Relaxed structures from a DFT study of a free-standing (011) film of 8 cation layers cut from polar orthorhombic (Pca21) Hf0.5Zr0.5O2; polar axis c, Hf and Zr in alternate planes, at -3% biaxial strain, bare, faces named by its polarization as cut

They can include metastable forms, forms that only their symmetry keeps from distorting, and reference structures, such as a clean host or a free molecule. Many lattices were held, and may come from another functional. Learned potentials proposed many of the starting structures, and made any amorphous part.

A bulk crystal (2 Hf, 8 O and 2 Zr atoms), relaxed in r2SCAN+rVV10 with the lattice of the film's plane held:
12
Lattice="5.0906 0 0 0.0176 6.9276 0 0.001 3.4663 3.6763" pbc="T T T"
Zr 2.416 1.781 0.034
O 1.339 3.63 0.132
O 4.441 6.323 0.136
O 1.876 6.783 0.699
O 3.758 1.606 1.689
Zr 4.941 3.435 1.724
O 3.181 4.573 1.939
Hf 0.169 6.998 1.883
O 1.232 1.892 1.986
O 0.66 5.076 2.548
O 3.903 6.806 3.507
Hf 2.733 8.622 3.56

A film (8 Hf, 32 O and 8 Zr atoms), relaxed in r2SCAN+rVV10:
48
Lattice="5.0906 0 0 0.0176 6.9276 0 0 0 27.4" pbc="T T F"
O 2.306 1.594 7.013
O 2.3 5.1 7.016
O 4.948 1.602 7.086
O 4.954 5.095 7.098
Zr 1.138 3.339 7.395
Hf 1.146 6.819 7.42
Hf 3.635 1.61 8.638
Zr 3.631 5.083 8.639
O 2.497 3.334 8.885
O 2.488 6.828 8.923
O 5.001 3.329 9.029
O 4.997 6.826 9.027
O 4 1.631 10.803
O 4.029 5.064 10.813
O 1.421 1.629 10.921
O 1.456 5.06 10.899
Hf 0.35 3.352 11.132
Zr 0.381 6.805 11.128
Zr 2.809 1.619 12.507
Hf 2.84 5.07 12.499
O 1.728 3.363 12.737
O 1.769 6.794 12.714
O 4.246 3.355 12.792
O 4.276 6.795 12.803
O 3.355 1.601 14.608
O 3.343 5.09 14.596
O 0.782 1.594 14.662
O 0.759 5.09 14.685
Zr 4.791 3.338 14.893
Hf 4.778 6.815 14.9
Hf 2.159 1.605 16.268
Zr 2.146 5.08 16.271
O 1.087 3.329 16.479
O 1.071 6.825 16.5
O 3.598 3.326 16.596
O 3.588 6.82 16.587
O 2.598 1.628 18.371
O 2.62 5.059 18.373
O 0.011 1.624 18.515
O 0.038 5.057 18.477
Hf 3.964 3.347 18.761
Zr 3.985 6.802 18.761
Zr 1.37 1.618 20.004
Hf 1.38 5.065 19.979
O 2.651 3.355 20.314
O 2.662 6.79 20.302
O 0.203 3.363 20.387
O 0.226 6.785 20.384

A film (8 Hf, 32 O and 8 Zr atoms), relaxed in r2SCAN+rVV10:
48
Lattice="5.0906 0 0 0.0176 6.9276 0 0 0 29.1" pbc="T T F"
O 3.092 3.614 6.99
O 1.093 0.235 7.627
O 3.513 0.015 7.734
Hf 2.365 1.913 7.937
Zr 2.349 5.209 7.907
O 0.996 3.491 8.14
Zr 4.866 0.135 9.215
O 3.89 2.098 9.195
O 3.718 4.982 9.519
O 1.192 5.481 9.743
O 1.263 1.635 9.941
Hf 0.109 3.529 9.906
O 3.612 0.207 10.963
Hf 2.694 5.299 11.385
O 3.793 3.275 11.598
O 1.281 3.668 11.638
Zr 2.386 1.651 11.762
O 1.431 6.712 12.193
O 3.987 5.41 12.961
Zr 4.913 3.466 13.366
O 3.815 1.415 13.511
O 1.264 1.889 13.598
Hf 0.171 6.811 13.796
O 1.075 4.905 14.178
O 3.615 3.556 14.923
Hf 2.701 1.65 15.304
O 3.82 6.573 15.504
O 1.264 0.121 15.59
Zr 2.371 4.999 15.739
O 1.434 3.055 16.14
O 3.962 1.754 16.907
Zr 4.941 6.814 17.341
O 3.826 4.798 17.464
O 1.248 5.188 17.505
Hf 0.141 3.164 17.715
O 1.069 1.326 18.138
Hf 2.654 4.932 19.197
O 3.819 6.828 19.163
O 3.729 2.981 19.358
O 1.166 3.481 19.581
Zr 2.321 1.402 19.888
O 1.354 6.367 19.909
O 3.543 4.976 20.963
Zr 4.886 3.256 21.195
Hf 4.918 6.552 21.163
O 0.967 1.519 21.369
O 3.636 1.302 21.475
O 0.549 4.846 22.11

A film (8 Hf, 32 O and 8 Zr atoms), relaxed in r2SCAN+rVV10:
48
Lattice="5.0906 0 0 0.0176 6.9276 0 0 0 27.4" pbc="T T F"
O 0.164 3.306 7.018
O 0.188 6.812 7.02
O 2.612 3.311 7.09
O 2.624 6.805 7.103
Hf 1.333 1.602 7.425
Zr 1.34 5.049 7.399
Hf 3.925 3.323 8.643
Zr 3.947 6.797 8.643
O 5.081 1.609 8.928
O 5.073 5.042 8.89
O 2.572 1.613 9.031
O 2.568 5.043 9.032
O 3.556 3.342 10.806
O 3.543 6.775 10.816
O 1.044 3.343 10.925
O 1.025 6.774 10.903
Zr 2.091 1.587 11.131
Hf 2.123 5.063 11.133
Zr 4.745 3.335 12.511
Hf 4.73 6.785 12.503
O 0.702 1.578 12.717
O 0.744 5.075 12.741
O 3.285 1.584 12.804
O 3.316 5.072 12.792
O 4.186 3.314 14.607
O 4.216 6.803 14.596
O 1.667 3.311 14.659
O 1.709 6.808 14.683
Hf 2.771 1.601 14.897
Zr 2.757 5.051 14.889
Hf 0.288 3.323 16.267
Zr 0.32 6.799 16.269
O 1.386 1.612 16.497
O 1.367 5.043 16.475
O 3.958 1.611 16.584
O 3.946 5.044 16.594
O 4.934 3.343 18.368
O 4.929 6.773 18.37
O 2.429 3.344 18.511
O 2.42 6.777 18.472
Zr 3.555 1.59 18.757
Hf 3.577 5.063 18.757
Zr 1.071 3.338 20.001
Hf 1.078 6.784 19.975
O 4.878 1.581 20.297
O 4.889 5.075 20.311
O 2.223 1.574 20.38
O 2.247 5.08 20.382

A film (8 Hf, 32 O and 8 Zr atoms), relaxed in r2SCAN+rVV10:
48
Lattice="5.0906 0 0 0.0176 6.9276 0 0 0 29.1" pbc="T T F"
O 4.508 1.306 6.979
O 1.378 4.802 7.659
O 4.048 4.968 7.744
Zr 0.093 3.004 7.883
Hf 0.186 6.634 7.969
O 1.484 1.441 8.175
O 3.683 2.852 9.163
Zr 2.724 4.823 9.242
O 3.903 6.906 9.536
O 1.342 6.407 9.779
Hf 2.39 1.437 9.931
O 1.253 3.323 9.996
O 3.997 4.723 10.974
Zr 4.922 6.582 11.421
O 3.809 1.721 11.616
O 1.231 1.312 11.672
Hf 0.141 3.302 11.789
O 1.094 5.151 12.223
O 3.594 6.482 12.968
Zr 2.685 1.502 13.389
O 3.794 3.554 13.531
O 1.256 3.072 13.624
Hf 2.351 5.081 13.824
O 1.405 0.059 14.194
O 3.981 1.383 14.946
Zr 4.9 3.316 15.334
O 3.801 5.348 15.532
O 1.248 4.866 15.619
Hf 0.16 6.896 15.769
O 1.068 1.886 16.17
O 3.606 3.216 16.922
Zr 2.673 5.087 17.368
O 3.78 0.176 17.486
O 1.288 6.705 17.521
Hf 2.364 1.806 17.741
O 1.407 3.643 18.152
Zr 4.952 0.041 19.229
O 3.801 5.037 19.187
O 3.881 2.019 19.384
O 1.354 1.511 19.605
Hf 0.194 3.573 19.903
O 1.177 5.506 19.932
O 4.079 6.914 20.987
Zr 2.723 1.73 21.221
Hf 2.705 5.332 21.189
O 1.547 3.448 21.389
O 3.978 3.671 21.501
O 1.966 0.127 22.121
